Relaxed structures: F-43m ZnSe(110) on P63/mmc MoSe2(0001)

4 cells of ZnSe(110) on 10 of MoSe2(0001), with [001] along [1-100]; the film is strained by +3.7% and +1.6% in the plane and −1.4% along its normal. The learned potential PET-MAD placed the film on the substrate, for up to three pairs of terminations. DFT then relaxed up to 6 Å on each side of the interface, with the rest of the substrate held and the rest of the film rigid, and the same atoms of each slab alone.

The strained slab of F-43m ZnSe(110) alone (40 Se and 40 Zn atoms), relaxed in r2SCAN+rVV10:
80
Lattice="0 5.733 0 -16.5498 0 0 0 0 32" pbc="T T F"
Se -13.162 0.423 7.036
Se -9.025 0.423 7.036
Se -4.887 0.423 7.036
Se -0.75 0.423 7.037
Zn -15.232 1.506 7.633
Zn -11.095 1.506 7.632
Zn -6.957 1.506 7.633
Zn -2.819 1.507 7.632
Se -15.229 3.399 9.122
Se -11.092 3.399 9.121
Se -6.955 3.399 9.122
Se -2.817 3.399 9.122
Zn -13.158 4.792 9.055
Zn -9.021 4.791 9.055
Zn -4.884 4.792 9.055
Zn -0.746 4.792 9.055
Se -13.161 0.517 11.071
Se -9.024 0.516 11.07
Se -4.886 0.516 11.07
Se -0.748 0.516 11.07
Zn -15.227 1.917 11.104
Zn -11.091 1.917 11.103
Zn -6.953 1.917 11.104
Zn -2.815 1.917 11.104
Se -15.23 3.401 13.048
Se -11.093 3.401 13.048
Se -6.955 3.401 13.048
Se -2.818 3.401 13.048
Zn -13.161 4.795 13.049
Zn -9.024 4.795 13.049
Zn -4.886 4.795 13.049
Zn -0.749 4.795 13.049
Se -13.162 0.535 15.016
Se -9.024 0.535 15.016
Se -4.887 0.535 15.016
Se -0.749 0.535 15.016
Zn -15.23 1.928 15.017
Zn -11.093 1.928 15.017
Zn -6.955 1.928 15.017
Zn -2.818 1.928 15.017
Se -15.23 3.401 16.984
Se -11.093 3.401 16.984
Se -6.955 3.401 16.984
Se -2.818 3.401 16.984
Zn -13.161 4.795 16.985
Zn -9.024 4.795 16.985
Zn -4.886 4.795 16.985
Zn -0.749 4.795 16.985
Se -13.162 0.535 18.952
Se -9.024 0.535 18.952
Se -4.887 0.535 18.952
Se -0.749 0.535 18.952
Zn -15.23 1.928 18.952
Zn -11.093 1.928 18.952
Zn -6.955 1.928 18.952
Zn -2.818 1.928 18.952
Se -15.229 3.385 20.931
Se -11.092 3.385 20.931
Se -6.955 3.385 20.931
Se -2.817 3.385 20.931
Zn -13.159 4.785 20.898
Zn -9.022 4.785 20.898
Zn -4.885 4.785 20.898
Zn -0.747 4.785 20.898
Se -13.162 0.534 22.88
Se -9.024 0.534 22.88
Se -4.887 0.534 22.88
Se -0.749 0.534 22.88
Zn -15.228 1.926 22.948
Zn -11.091 1.926 22.948
Zn -6.953 1.926 22.948
Zn -2.816 1.926 22.948
Zn -13.164 4.372 24.366
Zn -9.027 4.372 24.366
Zn -4.889 4.372 24.366
Zn -0.752 4.372 24.366
Se -15.231 3.293 24.964
Se -11.094 3.293 24.964
Se -6.956 3.293 24.964
Se -2.819 3.293 24.964
